Relaxed point defects in Mg4Se3S (R3m)

Each is one defect in a periodic cell, named by the atoms that it adds and removes. Nearby atoms may have rearranged, and its site needn't be the most stable one. Unless it was free, the lattice is the bulk crystal's, which may come from another functional.

Br in place of one Se atom (BrMg28S7Se20, charge -2, atomic moments summing to 0.2 μB), relaxed in HSE06:
56
Lattice="-10.3502 -3.5854 0 -8.2802 7.1708 0 -2.07 -1.1951 -13.5403" pbc="T T T"
Mg -14.46 -1.247 -13.529
Mg -10.378 -1.166 -13.474
Mg -12.382 2.403 -13.494
Mg -10.409 5.954 -13.479
S -10.457 -3.541 -12.92
S -16.532 -0.146 -12.883
S -14.36 3.662 -12.866
S -12.44 0.015 -12.761
S -8.289 0.004 -12.77
S -4.173 -0.016 -12.774
Mg -16.532 2.377 -12.753
S -10.311 3.559 -12.771
Mg -18.195 3.338 -10.46
Mg -16.547 0.472 -10.446
Mg -14.92 3.367 -10.429
Mg -12.344 -0.172 -10.305
Mg -4.156 -0.001 -10.309
Mg -8.176 0.122 -10.304
Mg -10.523 3.583 -10.319
Se -12.258 -2.595 -9.551
Se -10.346 1.186 -9.464
Se -6.136 1.441 -9.543
Se -12.654 4.73 -9.542
Se -8.294 -2.183 -9.28
Se -14.286 1.098 -9.334
Se -8.47 4.672 -9.348
Mg -12.401 -2.436 -7.008
Mg -6.18 1.235 -7.01
Mg -12.41 4.781 -7.013
Mg -10.358 1.182 -6.913
Mg -8.32 4.732 -6.853
Mg -14.426 1.132 -6.84
Mg -8.257 -2.353 -6.733
Se -16.544 2.335 -6.074
Se -14.451 -1.258 -5.986
Se -10.409 -1.191 -5.989
Se -6.125 -1.136 -6.048
Se -8.262 2.335 -5.983
Se -12.399 2.428 -5.951
Se -10.376 5.967 -5.983
Mg -6.522 -1.321 -3.532
Mg -16.596 2.726 -3.54
Mg -10.164 -1.32 -3.44
Mg -12.211 2.214 -3.427
Mg -4.171 2.367 -3.423
Mg -8.179 2.519 -3.436
Mg -10.535 5.994 -3.424
Se -12.344 -0.143 -2.571
Se -4.381 -0.045 -2.589
Se -6.139 3.805 -2.614
Se -10.509 -3.661 -2.497
Se -8.304 0.163 -2.49
Se -10.311 3.601 -2.541
Br -14.246 3.453 -2.332
Mg -4.154 0.018 -0.013
Mg -6.188 3.566 -0.025

Sb in place of one Mg atom (Mg27S7SbSe21, charge -1), loosely relaxed in r2SCAN+rVV10:
56
Lattice="-10.3502 -3.5854 0 -8.2802 7.1708 0 -2.07 -1.1951 -13.5403" pbc="T T T"
Sb -2.063 -1.158 -12.754
S -16.576 0.043 -12.811
S -12.447 -0.036 -12.818
S -8.3 0.021 -12.809
S -10.338 3.286 -12.759
S -14.436 3.574 -12.818
S -10.024 -3.4 -12.715
S -4.464 0.156 -12.716
Mg -16.535 -0.068 -10.36
Mg -8.283 0.012 -10.353
Mg -12.365 0.058 -10.369
Mg -14.575 3.588 -10.369
Mg -10.351 3.748 -10.372
Mg -10.459 -3.645 -10.343
Mg -4.041 -0.059 -10.341
Se -8.343 -2.381 -9.461
Se -14.482 1.187 -9.512
Se -10.32 1.286 -9.482
Se -12.423 -2.301 -9.419
Se -6.179 1.148 -9.444
Se -12.51 4.739 -9.434
Se -8.203 4.743 -9.416
Mg -14.468 1.168 -6.955
Mg -12.407 -2.379 -6.878
Mg -8.291 -2.385 -6.919
Mg -10.332 1.226 -6.943
Mg -6.214 1.196 -6.903
Mg -12.474 4.764 -6.9
Mg -8.259 4.789 -6.874
Se -10.342 -1.149 -6.052
Se -16.507 2.386 -6.073
Se -10.384 5.957 -6.089
Se -14.49 -1.2 -6.009
Se -6.234 -1.188 -5.997
Se -12.419 2.373 -6.033
Se -8.271 2.4 -6
Mg -10.348 -1.248 -3.491
Mg -16.582 2.4 -3.512
Mg -12.423 2.368 -3.478
Mg -10.332 5.98 -3.518
Mg -6.234 -1.204 -3.44
Mg -8.278 2.395 -3.443
Mg -4.131 2.37 -3.448
Se -10.354 -3.614 -2.79
Se -12.41 -0.01 -2.58
Se -8.299 0.007 -2.573
Se -4.149 -0.026 -2.583
Se -14.484 3.566 -2.589
Se -10.366 3.58 -2.597
Se -6.189 3.586 -2.592
Mg -12.467 0.041 -0.024
Mg -4.229 -0.033 -0.023
Mg -8.272 0.069 -0.021
Mg -10.365 3.526 -0.041
Mg -14.412 3.593 -0.034
Mg -6.151 3.559 -0.039

Sb in place of one Mg atom (Mg27S7SbSe21, charge -3), loosely relaxed in r2SCAN+rVV10:
56
Lattice="-10.3502 -3.5854 0 -8.2802 7.1708 0 -2.07 -1.1951 -13.5403" pbc="T T T"
Mg -5.959 -1.399 -13.46
Mg -10.315 -1.058 -13.505
Mg -12.384 2.7 -13.45
S -10.271 -3.353 -12.867
Sb -11.268 5.455 -12.883
S -8.14 -0.143 -12.838
S -16.557 0.109 -12.842
S -12.4 0.153 -12.826
S -10.063 2.939 -12.764
S -4.658 0.505 -12.669
S -14.665 3.44 -12.748
Mg -10.454 -3.616 -10.532
Mg -4.07 -0.253 -10.465
Mg -10.542 3.804 -10.546
Mg -16.615 -0.1 -10.41
Mg -12.415 0.005 -10.406
Mg -8.322 0.026 -10.416
Mg -14.612 3.559 -10.336
Se -12.472 -2.403 -9.496
Se -8.4 -2.378 -9.468
Se -14.537 1.125 -9.491
Se -10.39 1.282 -9.488
Se -8.324 4.764 -9.523
Se -6.217 1.119 -9.423
Se -12.615 4.68 -9.199
Mg -12.39 -2.423 -6.962
Mg -14.438 1.155 -6.958
Mg -10.333 1.229 -6.968
Mg -8.291 4.802 -6.984
Mg -8.28 -2.382 -6.938
Mg -6.223 1.196 -6.904
Mg -12.472 4.776 -6.713
Se -10.348 -1.156 -6.073
Se -16.51 2.365 -6.13
Se -14.452 -1.23 -6.033
Se -12.403 2.346 -5.954
Se -8.277 2.435 -6.01
Se -10.336 5.974 -5.986
Se -6.27 -1.162 -5.905
Mg -16.466 2.415 -3.556
Mg -10.236 -1.194 -3.492
Mg -4.013 2.357 -3.461
Mg -12.325 2.415 -3.398
Mg -8.217 2.486 -3.425
Mg -10.177 6.057 -3.372
Mg -6.179 -1.142 -3.339
Se -10.152 -3.535 -2.745
Se -6.059 3.595 -2.653
Se -12.317 0.016 -2.593
Se -8.239 0.113 -2.568
Se -14.415 3.601 -2.599
Se -4.051 -0.006 -2.545
Se -10.289 3.648 -2.539
Mg -5.912 3.375 -0.065
Mg -12.368 0.237 -0.015
Mg -14.672 3.66 -0.008

Sb in place of one Mg atom (Mg27S7SbSe21, charge -2, atomic moments summing to 0.5 μB), relaxed in r2SCAN+rVV10:
56
Lattice="-10.3502 -3.5854 0 -8.2802 7.1708 0 -2.07 -1.1951 -13.5403" pbc="T T T"
Mg -14.395 -1.273 -13.532
Mg -10.556 -1.243 -13.524
Mg -8.229 2.329 -13.528
Sb -12.432 -3.715 -12.921
S -16.502 -0.036 -12.825
S -8.453 -0.014 -12.816
S -12.491 0.131 -12.759
S -10.233 3.42 -12.85
S -14.378 3.545 -12.821
S -9.715 -3.393 -12.718
S -4.791 0.152 -12.712
Mg -10.328 3.659 -10.5
Mg -10.439 -3.582 -10.428
Mg -16.555 -0.02 -10.393
Mg -8.286 0.018 -10.39
Mg -4.056 0 -10.422
Mg -14.535 3.632 -10.387
Mg -12.404 0.097 -10.339
Se -14.52 1.238 -9.461
Se -10.322 1.27 -9.451
Se -12.42 4.782 -9.495
Se -8.261 4.795 -9.477
Se -8.318 -2.361 -9.432
Se -12.42 -2.275 -9.38
Se -6.194 1.191 -9.438
Mg -8.295 -2.397 -6.899
Mg -14.503 1.176 -6.912
Mg -10.334 1.171 -6.912
Mg -6.217 1.185 -6.906
Mg -12.425 4.766 -6.949
Mg -8.283 4.778 -6.928
Mg -12.401 -2.369 -6.847
Se -14.5 -1.205 -5.986
Se -6.208 -1.215 -6.02
Se -16.56 2.375 -6.019
Se -12.417 2.371 -6.048
Se -8.278 2.392 -6.006
Se -10.365 5.962 -6.038
Se -10.333 -1.192 -5.946
Mg -6.238 -1.271 -3.451
Mg -12.408 2.306 -3.484
Mg -10.321 5.913 -3.454
Mg -16.601 2.318 -3.437
Mg -8.274 2.334 -3.434
Mg -4.126 2.306 -3.417
Mg -10.343 -1.351 -3.343
Se -12.41 -0.062 -2.576
Se -8.286 -0.052 -2.568
Se -4.164 -0.098 -2.588
Se -18.636 3.449 -2.569
Se -14.474 3.497 -2.612
Se -10.361 3.512 -2.591
Se -6.183 3.502 -2.579
Mg -4.432 -0.114 -0.02
Mg -14.286 3.467 -0.043
Mg -10.213 3.642 -0.005

Sb in place of one Mg atom (Mg27S7SbSe21, atomic moments summing to 0.5 μB), relaxed in r2SCAN+rVV10:
56
Lattice="-10.3502 -3.5854 0 -8.2802 7.1708 0 -2.07 -1.1951 -13.5403" pbc="T T T"
Sb -10.345 5.991 -12.893
S -10.065 -3.419 -12.759
S -16.579 0.048 -12.818
S -12.451 -0.038 -12.818
S -8.301 0.015 -12.804
S -4.422 0.14 -12.756
S -10.332 3.297 -12.764
S -14.431 3.581 -12.816
Mg -16.559 0 -10.369
Mg -12.42 0.009 -10.368
Mg -8.286 0.007 -10.358
Mg -14.496 3.586 -10.367
Mg -10.326 -3.566 -10.326
Mg -4.165 0.015 -10.322
Mg -10.347 3.573 -10.323
Se -12.42 -2.378 -9.482
Se -14.491 1.198 -9.485
Se -12.428 4.781 -9.479
Se -8.269 4.787 -9.477
Se -8.255 -2.371 -9.446
Se -10.355 1.18 -9.45
Se -6.234 1.216 -9.449
Mg -12.414 -2.391 -6.914
Mg -8.276 -2.389 -6.892
Mg -14.497 1.193 -6.918
Mg -10.349 1.182 -6.895
Mg -6.219 1.202 -6.895
Mg -12.423 4.784 -6.913
Mg -8.279 4.788 -6.909
Se -12.423 2.391 -6.05
Se -14.485 -1.196 -6.036
Se -10.349 -1.203 -6.012
Se -6.206 -1.189 -6.023
Se -16.557 2.389 -6.023
Se -8.287 2.4 -6.024
Se -10.352 5.978 -6.03
Mg -6.215 -1.201 -3.466
Mg -16.586 2.398 -3.456
Mg -12.424 2.382 -3.498
Mg -8.284 2.388 -3.467
Mg -4.135 2.381 -3.476
Mg -10.332 5.982 -3.459
Mg -10.353 -1.239 -3.446
Se -12.42 0.001 -2.593
Se -8.285 0.002 -2.589
Se -4.147 -0.008 -2.586
Se -14.483 3.577 -2.596
Se -10.361 3.576 -2.596
Se -6.201 3.577 -2.598
Se -10.353 -3.602 -2.55
Mg -6.131 3.543 -0.054
Mg -14.391 3.592 -0.05
Mg -4.241 -0.038 -0.039
Mg -12.472 0.068 -0.046
Mg -8.275 0.091 -0.044
Mg -10.38 3.511 -0.05

Sb in place of one Mg atom (Mg27S7SbSe21, charge +3), loosely relaxed in r2SCAN+rVV10:
56
Lattice="-10.3502 -3.5854 0 -8.2802 7.1708 0 -2.07 -1.1951 -13.5403" pbc="T T T"
S -10.361 -3.578 -12.821
S -16.556 -0.014 -12.807
S -12.426 -0.009 -12.808
S -8.296 0.009 -12.802
S -4.125 0.007 -12.812
S -10.329 3.599 -12.802
S -14.49 3.599 -12.701
Mg -10.465 -3.671 -10.437
Mg -12.307 -0.063 -10.421
Mg -16.708 -0.023 -10.416
Mg -8.226 0.126 -10.411
Mg -4.142 0.133 -10.425
Mg -10.265 3.465 -10.41
Sb -14.493 3.578 -10.307
Se -8.262 -2.402 -9.454
Se -12.408 -2.393 -9.436
Se -10.329 1.139 -9.425
Se -14.501 1.218 -9.442
Se -6.177 1.236 -9.426
Se -12.43 4.773 -9.445
Se -8.337 4.785 -9.421
Mg -12.415 -2.398 -6.856
Mg -10.313 1.181 -6.843
Mg -6.232 1.227 -6.841
Mg -8.301 4.755 -6.836
Mg -8.258 -2.412 -6.689
Mg -14.483 1.204 -6.678
Mg -12.442 4.764 -6.68
Se -14.482 -1.209 -6.031
Se -10.346 -1.21 -6.034
Se -6.212 -1.164 -5.994
Se -16.578 2.367 -5.991
Se -12.387 2.368 -5.99
Se -8.286 2.394 -5.977
Se -10.357 5.976 -6.024
Mg -10.349 -1.197 -3.448
Mg -6.235 -1.171 -3.411
Mg -16.549 2.382 -3.407
Mg -12.408 2.363 -3.408
Mg -8.295 2.407 -3.414
Mg -4.146 2.372 -3.445
Mg -10.333 5.987 -3.443
Se -10.337 -3.584 -2.583
Se -12.428 -0.024 -2.578
Se -8.299 0.017 -2.565
Se -4.135 -0.025 -2.556
Se -14.463 3.601 -2.562
Se -6.202 3.577 -2.571
Se -10.375 3.613 -2.536
Mg -10.356 -3.582 -0.052
Mg -4.142 0.187 -0.055
Mg -14.641 3.496 -0.058
Mg -12.414 0.001 -0.047
Mg -8.288 -0.002 -0.036
Mg -10.196 3.508 -0.037
Mg -6.207 3.585 -0.046

Sb in place of one Mg atom (Mg63S16SbSe48, charge +1), relaxed in r2SCAN+rVV10:
128
Lattice="-16.5603 0 0 -8.2802 -14.3417 0 -8.2802 4.7806 13.5403" pbc="T T T"
Mg -14.506 -10.754 0.026
Mg -18.618 -10.745 0.025
Mg -20.708 -7.17 0.015
Mg -16.553 -7.188 0.026
Mg -12.409 -7.168 0.014
Mg -8.282 -7.155 0.006
Mg -2.147 -3.692 0
Mg -10.326 -3.597 0.005
Mg -6.225 -3.603 0.007
Mg -8.276 -0.013 0.014
Sb -16.557 -0.006 0.236
S -8.288 -9.554 0.733
S -10.347 -5.976 0.743
S -6.212 -5.981 0.744
S -12.398 -2.393 0.734
S -8.274 -2.396 0.743
S -4.147 -2.409 0.736
S -18.58 -13.13 0.765
S -14.53 -13.139 0.767
S -22.542 -13.022 0.751
S -10.575 -13.034 0.751
S -16.559 -9.563 0.768
S -20.672 -9.534 0.765
S -12.455 -9.534 0.764
S -18.636 -6.026 0.766
S -14.475 -6.018 0.765
S -16.551 -2.645 0.752
Mg -14.505 -13.153 3.211
Mg -22.706 -13.114 3.234
Mg -18.603 -13.145 3.209
Mg -10.406 -13.121 3.234
Mg -16.558 -9.564 3.211
Mg -8.287 -9.554 3.183
Mg -20.692 -9.547 3.208
Mg -12.432 -9.547 3.209
Mg -18.636 -6.001 3.21
Mg -14.474 -5.993 3.209
Mg -10.345 -5.973 3.188
Mg -6.214 -5.982 3.189
Mg -16.552 -2.461 3.24
Mg -12.4 -2.391 3.184
Mg -8.271 -2.398 3.188
Mg -4.142 -2.408 3.186
Se -24.839 -11.97 4.027
Se -18.614 -1.196 4.031
Se -14.494 -1.19 4.031
Se -20.656 -11.932 4.121
Se -16.552 -11.946 4.122
Se -12.454 -11.932 4.119
Se -22.778 -8.374 4.078
Se -18.623 -8.377 4.121
Se -14.496 -8.37 4.12
Se -10.35 -8.365 4.078
Se -20.701 -4.79 4.079
Se -16.557 -4.831 4.121
Se -12.414 -4.774 4.078
Se -8.277 -4.784 4.081
Se -10.339 -1.197 4.078
Se -6.199 -1.205 4.079
Mg -24.839 -11.96 6.617
Mg -22.779 -8.367 6.644
Mg -10.344 -8.364 6.644
Mg -20.705 -4.782 6.646
Mg -12.412 -4.777 6.644
Mg -8.279 -4.783 6.647
Mg -18.622 -1.198 6.621
Mg -14.489 -1.195 6.622
Mg -10.345 -1.203 6.645
Mg -6.204 -1.206 6.645
Mg -16.556 -11.961 6.68
Mg -20.683 -11.946 6.685
Mg -12.431 -11.946 6.683
Mg -18.637 -8.368 6.679
Mg -14.483 -8.364 6.678
Mg -16.558 -4.802 6.686
Se -26.901 -10.76 7.518
Se -22.776 -10.763 7.519
Se -24.841 -7.172 7.538
Se -20.71 -7.172 7.538
Se -12.412 -7.166 7.536
Se -22.77 -3.59 7.538
Se -18.631 -3.585 7.521
Se -14.487 -3.582 7.521
Se -10.347 -3.588 7.537
Se -20.691 -0.008 7.519
Se -16.557 -0.004 7.512
Se -12.419 -0.008 7.522
Se -8.274 -0.013 7.538
Se -18.608 -10.75 7.602
Se -14.505 -10.747 7.598
Se -16.561 -7.199 7.6
Mg -26.888 -10.766 10.079
Mg -22.791 -10.772 10.08
Mg -24.843 -7.173 10.1
Mg -20.729 -7.164 10.094
Mg -12.396 -7.155 10.093
Mg -16.562 -7.095 10.144
Mg -22.769 -3.592 10.1
Mg -18.633 -3.57 10.081
Mg -14.488 -3.566 10.081
Mg -10.346 -3.587 10.1
Mg -20.677 -0.018 10.08
Mg -16.558 -0.004 10.082
Mg -12.434 -0.02 10.083
Mg -8.273 -0.033 10.094
Mg -22.694 3.542 10.142
Mg -10.421 3.537 10.145
Se -24.838 -9.565 10.99
Se -20.725 -9.559 10.99
Se -28.953 -9.55 10.988
Se -26.903 -5.972 11.003
Se -22.78 -5.978 11.004
Se -18.655 -5.968 10.99
Se -14.471 -5.963 10.989
Se -24.836 -2.403 11.003
Se -20.699 -2.396 10.99
Se -16.561 -2.394 10.982
Se -12.418 -2.397 10.991
Se -22.76 1.166 10.99
Se -18.625 1.193 10.98
Se -14.487 1.187 10.982
Se -10.348 1.161 10.993
Se -16.558 -9.57 11.119
Mg -18.68 -5.863 13.538
Mg -14.453 -5.855 13.538
Mg -22.67 1.098 13.537
Mg -12.552 4.742 13.539
Mg -20.563 4.762 13.536

Sb in place of one Mg atom (Mg63S16SbSe48, charge +2, atomic moments summing to 0.7 μB), relaxed in r2SCAN+rVV10:
128
Lattice="-16.5603 0 0 -8.2802 -14.3417 0 -8.2802 4.7806 13.5403" pbc="T T T"
Mg -14.502 -10.751 0.017
Mg -18.619 -10.748 0.018
Mg -20.707 -7.166 0.021
Mg -16.559 -7.185 0.018
Mg -12.412 -7.169 0.021
Mg -8.28 -7.137 0.017
Mg -10.322 -3.601 0.018
Mg -6.239 -3.601 0.018
Sb -16.56 -0.004 0.011
Mg -8.282 -0.006 0.021
S -16.56 -9.562 0.75
S -22.713 -13.111 0.76
S -18.621 -13.137 0.759
S -14.5 -13.14 0.758
S -10.407 -13.115 0.759
S -20.69 -9.556 0.758
S -12.431 -9.559 0.758
S -8.282 -9.54 0.762
S -18.627 -5.989 0.759
S -14.49 -5.99 0.76
S -10.353 -5.978 0.756
S -6.207 -5.977 0.756
S -16.559 -2.465 0.765
S -12.402 -2.399 0.763
S -8.281 -2.386 0.756
S -4.157 -2.402 0.762
Mg -18.615 -13.156 3.205
Mg -14.504 -13.158 3.204
Mg -16.559 -9.562 3.191
Mg -20.703 -9.543 3.204
Mg -12.417 -9.546 3.204
Mg -8.281 -9.531 3.216
Mg -18.646 -5.985 3.205
Mg -14.47 -5.986 3.205
Mg -10.342 -5.972 3.201
Mg -6.217 -5.972 3.201
Mg -12.392 -2.405 3.216
Mg -8.279 -2.398 3.201
Mg -4.165 -2.407 3.216
Mg -22.765 -13.143 3.311
Mg -10.355 -13.146 3.31
Mg -16.557 -2.399 3.315
Se -24.841 -11.939 4.082
Se -20.688 -11.944 4.076
Se -16.559 -11.948 4.091
Se -12.431 -11.947 4.076
Se -22.769 -8.362 4.091
Se -18.626 -8.37 4.09
Se -14.492 -8.371 4.091
Se -10.352 -8.362 4.092
Se -20.702 -4.786 4.092
Se -16.558 -4.8 4.078
Se -12.416 -4.785 4.092
Se -8.279 -4.781 4.09
Se -18.639 -1.205 4.082
Se -14.478 -1.201 4.083
Se -10.344 -1.195 4.092
Se -6.213 -1.197 4.092
Mg -16.558 -11.971 6.647
Mg -18.649 -8.356 6.646
Mg -14.47 -8.355 6.647
Mg -20.705 -11.954 6.654
Mg -12.413 -11.954 6.655
Mg -24.841 -11.949 6.674
Mg -22.779 -8.362 6.656
Mg -10.342 -8.361 6.657
Mg -20.707 -4.776 6.657
Mg -16.559 -4.772 6.657
Mg -12.412 -4.775 6.657
Mg -8.28 -4.78 6.654
Mg -18.631 -1.196 6.674
Mg -14.487 -1.194 6.675
Mg -10.349 -1.203 6.657
Mg -6.208 -1.204 6.657
Se -26.914 -10.755 7.54
Se -22.766 -10.755 7.538
Se -18.618 -10.75 7.539
Se -14.5 -10.749 7.54
Se -24.84 -7.17 7.543
Se -20.706 -7.169 7.54
Se -16.56 -7.185 7.539
Se -12.415 -7.167 7.541
Se -22.771 -3.586 7.542
Se -18.629 -3.589 7.54
Se -14.49 -3.588 7.539
Se -10.348 -3.586 7.543
Se -20.702 0.003 7.538
Se -16.56 0 7.539
Se -12.416 0.004 7.54
Se -8.278 -0.005 7.541
Mg -26.886 -10.761 10.1
Mg -22.795 -10.763 10.098
Mg -24.841 -7.167 10.101
Mg -20.732 -7.153 10.088
Mg -12.389 -7.15 10.089
Mg -16.561 -7.017 10.065
Mg -22.772 -3.586 10.1
Mg -18.637 -3.558 10.099
Mg -14.484 -3.556 10.099
Mg -10.346 -3.583 10.101
Mg -20.681 -0.014 10.098
Mg -16.56 0.002 10.108
Mg -12.436 -0.014 10.099
Mg -8.278 -0.033 10.089
Mg -22.64 3.515 10.066
Mg -10.477 3.513 10.064
Se -16.559 -9.556 10.942
Se -24.84 -9.554 11.003
Se -28.97 -9.543 11
Se -20.709 -9.546 10.997
Se -26.903 -5.969 11.002
Se -22.777 -5.971 11.001
Se -18.65 -5.973 10.998
Se -14.472 -5.971 10.997
Se -24.839 -2.396 11.002
Se -20.706 -2.391 11.002
Se -16.561 -2.393 10.997
Se -12.413 -2.391 11.003
Se -22.777 1.182 10.999
Se -18.633 1.199 10.998
Se -14.486 1.198 10.998
Se -10.339 1.181 11
Mg -18.637 -5.834 13.529
Mg -14.485 -5.828 13.528
Mg -22.645 1.115 13.53
Mg -10.47 1.117 13.531
Mg -20.573 4.718 13.532
Mg -12.551 4.712 13.528

Sb in place of one Mg atom (Mg27S7SbSe21, charge +3), loosely relaxed in HSE06:
56
Lattice="-10.3502 -3.5854 0 -8.2802 7.1708 0 -2.07 -1.1951 -13.5403" pbc="T T T"
S -10.488 -3.655 -12.806
S -4.006 -0.09 -12.814
S -16.515 -0.048 -12.754
S -8.282 -0.001 -12.786
S -12.409 0.062 -12.753
S -10.35 3.745 -12.807
S -14.555 3.57 -12.75
Mg -16.517 -0.021 -10.291
Mg -12.439 0.045 -10.29
Mg -8.282 -0.003 -10.324
Mg -14.525 3.561 -10.287
Mg -10.398 -3.613 -10.162
Mg -4.096 -0.035 -10.173
Mg -10.345 3.629 -10.169
Se -8.313 -2.39 -9.492
Se -10.34 1.214 -9.497
Se -6.192 1.164 -9.506
Se -12.425 -2.348 -9.44
Se -14.497 1.203 -9.414
Se -12.448 4.754 -9.436
Se -8.24 4.757 -9.437
Mg -12.451 -2.365 -6.857
Mg -8.268 -2.374 -6.904
Mg -14.498 1.214 -6.852
Mg -10.36 1.198 -6.904
Mg -6.204 1.187 -6.914
Mg -12.413 4.768 -6.852
Mg -8.267 4.751 -6.854
Se -14.516 -1.179 -6.007
Se -10.35 -1.206 -6.015
Se -6.201 -1.193 -6.027
Se -16.585 2.424 -5.984
Se -12.411 2.386 -5.988
Se -8.278 2.363 -6.027
Se -10.325 5.991 -6.007
Mg -6.201 -1.18 -3.495
Mg -10.358 -0.981 -3.513
Mg -16.38 2.312 -3.487
Mg -12.412 2.393 -3.454
Mg -8.268 2.373 -3.494
Mg -4.164 2.396 -3.479
Mg -10.514 5.87 -3.505
Se -10.351 -3.572 -2.561
Se -12.452 0 -2.532
Se -8.257 -0.005 -2.543
Se -4.141 0.023 -2.546
Se -14.464 3.623 -2.527
Se -10.321 3.563 -2.533
Se -6.231 3.58 -2.538
Sb -18.623 3.584 -0.083
Mg -4.284 -0.116 -0.048
Mg -12.355 0.131 -0.027
Mg -8.312 0.172 -0.043
Mg -14.41 3.458 -0.022
Mg -6.05 3.522 -0.039
Mg -10.507 3.574 -0.028

Sb in place of one Mg atom (Mg27S7SbSe21, charge +2, atomic moments summing to 0.7 μB), relaxed in HSE06:
56
Lattice="-10.3502 -3.5854 0 -8.2802 7.1708 0 -2.07 -1.1951 -13.5403" pbc="T T T"
Mg -14.479 -1.09 -13.538
Mg -16.471 2.328 -13.536
Mg -12.519 2.346 -13.537
Sb -10.349 5.974 -13.5
S -10.307 -3.555 -12.77
S -16.549 -0.005 -12.755
S -12.422 0.011 -12.752
S -8.284 -0.001 -12.758
S -4.184 0.014 -12.774
S -10.34 3.535 -12.77
S -14.498 3.58 -12.75
Mg -16.541 0 -10.298
Mg -12.436 0.015 -10.294
Mg -8.281 -0.004 -10.304
Mg -14.497 3.572 -10.293
Mg -10.353 -3.587 -10.215
Mg -4.136 -0.008 -10.221
Mg -10.344 3.581 -10.215
Se -6.21 1.194 -9.46
Se -12.421 -2.378 -9.44
Se -8.277 -2.387 -9.445
Se -14.493 1.2 -9.42
Se -10.35 1.186 -9.448
Se -12.421 4.772 -9.44
Se -8.267 4.775 -9.438
Mg -12.438 -2.379 -6.861
Mg -8.266 -2.381 -6.87
Mg -14.494 1.206 -6.858
Mg -10.358 1.188 -6.871
Mg -6.209 1.195 -6.884
Mg -12.412 4.775 -6.861
Mg -8.274 4.764 -6.859
Se -14.501 -1.185 -5.995
Se -10.349 -1.21 -5.987
Se -6.196 -1.19 -6.002
Se -16.574 2.406 -5.977
Se -12.416 2.391 -5.985
Se -8.282 2.377 -6.002
Se -10.333 5.985 -5.988
Mg -6.203 -1.184 -3.461
Mg -10.356 -1.051 -3.466
Mg -16.434 2.331 -3.458
Mg -8.273 2.381 -3.461
Mg -4.152 2.393 -3.457
Mg -10.467 5.901 -3.466
Mg -12.417 2.394 -3.444
Se -10.349 -3.581 -2.551
Se -12.443 0.006 -2.525
Se -8.263 0 -2.529
Se -4.143 0.016 -2.529
Se -14.472 3.611 -2.522
Se -10.335 3.567 -2.523
Se -6.219 3.578 -2.528
Mg -4.251 -0.074 -0.006
Mg -8.29 0.125 -0.005
Mg -6.095 3.527 -0.004

Sb in place of one Mg atom (Mg27S7SbSe21, charge +1), loosely relaxed in HSE06:
56
Lattice="-10.3502 -3.5854 0 -8.2802 7.1708 0 -2.07 -1.1951 -13.5403" pbc="T T T"
Mg -6.321 -1.239 -13.529
Mg -14.547 -1.113 -13.538
Mg -10.345 -1.094 -13.536
Mg -12.459 2.3 -13.532
Mg -16.449 2.401 -13.538
Sb -10.35 5.974 -13.302
S -10.148 -3.465 -12.786
S -12.454 -0.045 -12.772
S -8.301 0.006 -12.752
S -16.581 0.053 -12.782
S -4.339 0.094 -12.79
S -10.33 3.368 -12.779
S -14.426 3.584 -12.771
Mg -10.294 -3.552 -10.305
Mg -16.567 0.027 -10.332
Mg -12.445 -0.014 -10.32
Mg -8.287 -0.004 -10.308
Mg -4.188 0.027 -10.308
Mg -10.34 3.52 -10.29
Mg -14.465 3.585 -10.32
Se -12.417 -2.417 -9.473
Se -12.385 4.796 -9.474
Se -8.298 4.802 -9.466
Se -8.237 -2.383 -9.409
Se -10.369 1.148 -9.411
Se -14.497 1.203 -9.436
Se -6.236 1.23 -9.443
Mg -12.422 -2.396 -6.892
Mg -14.508 1.21 -6.869
Mg -6.216 1.204 -6.883
Mg -12.394 4.792 -6.893
Mg -8.286 4.78 -6.886
Mg -8.265 -2.389 -6.846
Mg -10.361 1.163 -6.847
Se -14.486 -1.19 -6.016
Se -6.187 -1.187 -6.008
Se -12.423 2.401 -6.013
Se -8.29 2.39 -6.008
Se -10.331 5.988 -5.954
Se -10.353 -1.231 -5.944
Se -16.584 2.396 -5.947
Mg -6.204 -1.186 -3.459
Mg -12.42 2.396 -3.466
Mg -8.276 2.386 -3.459
Mg -4.141 2.386 -3.466
Mg -10.359 -1.131 -3.396
Mg -16.496 2.356 -3.398
Mg -10.413 5.933 -3.402
Se -12.443 0.014 -2.544
Se -8.268 0.005 -2.543
Se -4.149 0.011 -2.535
Se -14.47 3.605 -2.544
Se -10.343 3.561 -2.538
Se -6.207 3.568 -2.543
Se -10.351 -3.592 -2.387
Mg -6.119 3.526 0.001
